Relaxed crystal structures

YRh2Ge2 (I4/mmm), relaxed in PBE:
{"group": "I4/mmm", "cell": {"a": 4.134, "c": 10.385}, "sites": [["Y", "2a", 0, 0, 0], ["Rh", "4d", 0, 0.5, 0.25], ["Ge", "4e", 0, 0, 0.3782]]}

ScV2Si2 (I4/mmm), relaxed in PBE:
{"group": "I4/mmm", "cell": {"a": 3.722, "c": 11.178}, "sites": [["Sc", "2a", 0, 0, 0], ["V", "4d", 0, 0.5, 0.25], ["Si", "4e", 0, 0, 0.3959]]}

YV2Si2 (I4/mmm), relaxed in PBE:
{"group": "I4/mmm", "cell": {"a": 3.849, "c": 11.234}, "sites": [["Y", "2a", 0, 0, 0], ["V", "4d", 0, 0.5, 0.25], ["Si", "4e", 0, 0, 0.3915]]}

YTi2Si2 (I4/mmm), relaxed in PBE:
{"group": "I4/mmm", "cell": {"a": 4.008, "c": 11.493}, "sites": [["Y", "2a", 0, 0, 0], ["Ti", "4d", 0, 0.5, 0.25], ["Si", "4e", 0, 0, 0.395]]}

LaTi2Si2 (I4/mmm), relaxed in PBE:
{"group": "I4/mmm", "cell": {"a": 4.147, "c": 11.618}, "sites": [["La", "2a", 0, 0, 0], ["Ti", "4d", 0, 0.5, 0.25], ["Si", "4e", 0, 0, 0.3903]]}
